Relaxed structures from a DFT study of the fcc Cu(111) / about 10 Å of melt-quenched W2N / fcc Cu(111) junction

They can include metastable forms and reference structures, such as a clean host or a free molecule. Learned potentials proposed many of the starting structures, and made any amorphous part.

One of the parted halves (Cu70N20W40), relaxed in r2SCAN with the first 28 atoms held:
130
Lattice="8.7588 0 0 2.1897 8.8496 0 0 0 42" pbc="T T F"
Cu 1.21 0.36 33.104
Cu 5.589 0.36 33.104
Cu 3.4 1.625 33.104
Cu 7.779 1.625 33.104
Cu 1.21 2.889 33.104
Cu 5.589 2.889 33.104
Cu 3.4 4.153 33.104
Cu 7.779 4.153 33.104
Cu 5.589 5.417 33.104
Cu 9.969 5.417 33.104
Cu 3.4 6.682 33.104
Cu 7.779 6.682 33.104
Cu 5.589 7.946 33.104
Cu 9.969 7.946 33.104
Cu 4.13 0.36 35.169
Cu 8.509 0.36 35.169
Cu 1.94 1.625 35.169
Cu 6.319 1.625 35.169
Cu 4.13 2.889 35.169
Cu 8.509 2.889 35.169
Cu 1.94 4.153 35.169
Cu 6.319 4.153 35.169
Cu 4.13 5.417 35.169
Cu 8.509 5.417 35.169
Cu 1.94 6.682 35.169
Cu 6.319 6.682 35.169
Cu 4.13 7.946 35.169
Cu 8.509 7.946 35.169
N 8.057 2.543 16.249
N 1.926 4.121 16.329
N 4.697 1.893 16.472
W 4.135 3.853 16.796
W 6.863 8.667 16.872
N 4.293 6 16.999
W 8.693 4.223 17.125
W 2.268 5.881 17.104
W 6.41 2.647 17.336
W 4.502 8.038 17.541
W 8.805 1.243 17.564
W 6.213 5.457 17.628
N 9.493 8.783 17.644
N 2.03 1.243 17.75
W 8.517 6.951 17.972
W 2.131 3.281 18.243
W 4.057 1.558 18.543
W 2.087 7.825 18.993
W 4.111 5.747 19.217
W 6.302 0.496 19.456
W 10.041 5.317 19.543
W 8.387 2.851 19.593
W 5.497 3.516 19.697
W 5.933 7.776 19.692
W 1.717 1.005 19.881
N 7.896 7.442 20.01
W 7.453 5.409 20.118
N 1.747 6.83 20.74
N 4.394 6.991 20.771
W 3.009 3.617 20.922
N 8.909 1.531 21.067
N 7.011 3.569 21.058
W 4.204 1.304 21.453
W 6.933 1.65 21.723
W 2.098 8.449 21.724
W 5.174 5.611 21.989
W 7.668 7.552 22.068
W 9.962 5.494 22.233
W 1.221 2.528 22.432
W 4.777 8.281 22.356
N 3.276 4.952 22.551
W 7.614 4.569 22.798
N 5.423 1.922 23.044
N 0.981 0.544 23.366
N 8.048 2.613 23.531
W 3.964 3.203 23.466
N 1.916 6.997 23.491
N 8.57 8.389 23.627
N 5.668 4.494 23.771
W 4.715 0.452 24.306
W 7.791 0.673 24.317
W 6.074 6.41 24.37
W 2.721 5.385 24.528
W 8.895 6.611 24.578
N 5.207 8.247 24.559
W 2.218 1.54 24.703
W 6.419 2.906 24.821
W 9.284 3.761 24.781
W 3.268 7.846 24.821
N 2.667 3.456 25.117
Cu 5.717 0.442 26.705
Cu 10.012 7.971 26.704
Cu 7.821 1.743 26.82
Cu 7.717 4.257 26.814
Cu 5.53 5.389 26.801
Cu 7.665 6.775 26.817
Cu 5.534 7.96 26.782
Cu 3.373 4.074 26.91
Cu 9.894 5.472 26.87
Cu 1.197 0.414 26.987
Cu 3.528 1.559 26.984
Cu 3.396 6.579 26.993
Cu 1.221 2.84 27.093
Cu 5.577 2.927 27.134
Cu 8.494 5.449 28.946
Cu 6.297 6.678 28.919
Cu 8.534 7.942 28.872
Cu 4.177 0.308 28.95
Cu 8.492 0.373 28.957
Cu 1.965 1.614 29.047
Cu 6.337 1.59 28.995
Cu 8.479 2.916 28.998
Cu 1.925 4.197 29.005
Cu 6.329 4.192 29.027
Cu 4.127 5.372 28.992
Cu 1.932 6.71 28.978
Cu 4.138 7.938 28.966
Cu 4.101 2.879 29.052
Cu 2.685 0.346 31.046
Cu 7.048 0.335 31.042
Cu 0.471 1.622 31.046
Cu 4.856 1.605 31.044
Cu 9.232 4.16 31.048
Cu 7.055 5.425 31.043
Cu 4.864 6.674 31.029
Cu 9.239 6.685 31.031
Cu 7.063 7.926 31.02
Cu 2.681 7.951 31.04
Cu 2.656 2.899 31.078
Cu 7.041 2.877 31.053
Cu 4.863 4.149 31.071
Cu 2.67 5.428 31.055

One of the parted halves (Cu84N20W40), relaxed in r2SCAN with the first 28 atoms held:
144
Lattice="8.7588 0 0 2.1897 8.8496 0 0 0 42" pbc="T T F"
Cu 2.92 0 6.5
Cu 7.299 0 6.5
Cu 0.73 1.264 6.5
Cu 5.109 1.264 6.5
Cu 2.92 2.528 6.5
Cu 7.299 2.528 6.5
Cu 5.109 3.793 6.5
Cu 9.489 3.793 6.5
Cu 2.92 5.057 6.5
Cu 7.299 5.057 6.5
Cu 5.109 6.321 6.5
Cu 9.489 6.321 6.5
Cu 2.92 7.585 6.5
Cu 7.299 7.585 6.5
Cu 1.46 0 8.564
Cu 5.839 0 8.564
Cu 3.65 1.264 8.564
Cu 8.029 1.264 8.564
Cu 1.46 2.528 8.564
Cu 5.839 2.528 8.564
Cu 3.65 3.793 8.564
Cu 8.029 3.793 8.564
Cu 1.46 5.057 8.564
Cu 5.839 5.057 8.564
Cu 3.65 6.321 8.564
Cu 8.029 6.321 8.564
Cu 5.839 7.585 8.564
Cu 10.219 7.585 8.564
Cu 0.028 0.013 10.579
Cu 2.192 1.273 10.605
Cu 6.586 1.291 10.631
Cu 4.373 2.54 10.598
Cu 2.161 3.804 10.637
Cu 4.361 5.05 10.627
Cu 2.16 6.325 10.597
Cu 6.554 6.299 10.647
Cu 4.392 7.562 10.604
Cu 8.754 7.591 10.625
Cu 6.582 8.844 10.595
Cu 8.747 2.562 10.658
Cu 6.584 3.794 10.654
Cu 8.743 5.06 10.664
Cu 7.395 0.021 12.602
Cu 0.712 1.331 12.646
Cu 5.097 1.274 12.622
Cu 2.915 7.542 12.602
Cu 5.117 8.829 12.605
Cu 2.902 2.538 12.658
Cu 5.132 3.782 12.656
Cu 2.856 5.112 12.659
Cu 9.448 6.315 12.728
Cu 7.273 7.537 12.667
Cu 9.474 3.821 12.846
Cu 7.303 5.036 12.788
Cu 5.061 6.273 12.759
Cu 7.307 2.523 12.879
Cu 5.982 0.001 14.473
Cu 3.624 3.943 14.548
Cu 3.554 8.843 14.466
Cu 3.574 1.225 14.696
Cu 5.823 7.569 14.737
Cu 10.251 7.568 14.683
Cu 5.694 2.506 14.82
Cu 5.882 5.008 14.816
Cu 1.467 2.488 14.854
Cu 8.044 6.347 14.91
Cu 1.49 5.125 14.987
Cu 8.063 3.797 15.127
Cu 7.929 1.299 15.186
Cu 3.694 6.409 15.165
W 4.954 0.101 16.677
W 3.453 2.871 16.764
W 4.502 8.803 16.794
N 0.381 0.457 17.039
W 6.351 3.451 17.1
N 7.798 7.064 17.089
W 5.799 6.276 17.284
W 9.831 7.94 17.264
N 1.791 3.978 17.399
W 9.112 2.473 17.472
N 4.63 4.538 17.543
W 8.656 5.248 17.585
W 2.874 5.664 17.634
N 4.992 1.859 17.663
N 2.579 7.238 18.726
W 6.562 1.296 18.833
W 3.487 1.074 18.866
W 0.539 0.371 19.131
N 8.837 3.814 19.107
W 7.506 7.705 19.076
N 6.224 3.414 19.339
W 2.126 3.337 19.446
W 4.725 7.371 19.421
W 4.457 4.537 19.62
W 7.308 5.011 19.931
W 9.789 6.79 19.908
N 3.918 2.445 20.444
W 8.601 2.411 20.574
N 6.34 7.082 20.671
N 3.928 6.098 20.906
W 7.115 0.116 21.202
N 8.884 5.518 21.195
W 5.958 2.698 21.342
W 4.051 0.359 21.371
N 1.568 3.226 21.511
N 0.287 0.782 21.706
W 2.214 5.207 21.817
W 3.279 7.74 22.007
W 5.499 5.602 22.14
W 7.795 7.066 22.136
W 3.651 3.137 22.431
W 8.338 4.186 22.633
W 1.867 1.279 22.918
W 7.769 1.532 23.343
W 9.872 7.304 23.755
N 9.339 2.778 23.901
W 5.735 7.969 23.921
W 5.793 3.575 24.074
W 3.682 5.949 24.144
N 7.749 7.681 24.147
N 5.666 5.745 24.27
N 3.651 3.863 24.566
W 1.578 4.435 24.624
W 7.645 5.598 24.612
N 2.425 0.618 24.702
W 5.987 0.655 24.946
W 2.995 8.391 24.986
W 3.754 1.961 25.113
N 9.45 6.049 25.374
W 7.966 3.012 25.491
Cu 9.763 7.575 26.604
Cu 5.548 5.04 26.804
Cu 3.309 6.357 26.822
Cu 5.628 2.545 26.854
Cu 3.293 3.846 26.942
Cu 5.421 7.631 26.898
Cu 7.704 1.088 27.062
Cu 1.156 2.516 27.104
Cu 9.753 5.005 27.135
Cu 7.559 6.348 27.304
Cu 7.575 8.8 27.271
Cu 3.302 1.29 27.494
Cu 3.277 8.826 27.451
Cu 7.619 3.868 27.764

One of the parted halves (Cu56), relaxed in r2SCAN with the first 28 atoms held:
56
Lattice="8.7588 0 0 2.1897 8.8496 0 0 0 42" pbc="T T F"
Cu 0.942 0.308 33.371
Cu 5.322 0.308 33.371
Cu 3.132 1.572 33.371
Cu 7.511 1.572 33.371
Cu 0.942 2.836 33.371
Cu 5.322 2.836 33.371
Cu 3.132 4.1 33.371
Cu 7.511 4.1 33.371
Cu 5.322 5.365 33.371
Cu 9.701 5.365 33.371
Cu 3.132 6.629 33.371
Cu 7.511 6.629 33.371
Cu 5.322 7.893 33.371
Cu 9.701 7.893 33.371
Cu 2.402 0.308 35.436
Cu 6.781 0.308 35.436
Cu 4.592 1.572 35.436
Cu 8.971 1.572 35.436
Cu 2.402 2.836 35.436
Cu 6.781 2.836 35.436
Cu 4.592 4.1 35.436
Cu 8.971 4.1 35.436
Cu 2.402 5.365 35.436
Cu 6.781 5.365 35.436
Cu 4.592 6.629 35.436
Cu 8.971 6.629 35.436
Cu 2.402 7.893 35.436
Cu 6.781 7.893 35.436
Cu 2.395 0.305 29.277
Cu 6.775 0.305 29.278
Cu 4.586 1.57 29.278
Cu 8.964 1.569 29.277
Cu 2.395 2.834 29.277
Cu 6.774 2.833 29.277
Cu 4.585 4.098 29.277
Cu 8.965 4.097 29.278
Cu 2.396 5.363 29.276
Cu 6.774 5.363 29.278
Cu 4.584 6.626 29.277
Cu 8.964 6.626 29.277
Cu 2.395 7.89 29.277
Cu 6.774 7.89 29.278
Cu 3.856 0.308 31.318
Cu 8.236 0.307 31.318
Cu 1.666 1.572 31.317
Cu 6.046 1.571 31.317
Cu 3.856 2.836 31.318
Cu 8.235 2.836 31.317
Cu 1.665 4.101 31.317
Cu 6.046 4.099 31.317
Cu 3.856 5.363 31.317
Cu 8.234 5.365 31.318
Cu 1.666 6.629 31.317
Cu 6.044 6.629 31.318
Cu 3.856 7.892 31.317
Cu 8.235 7.893 31.318
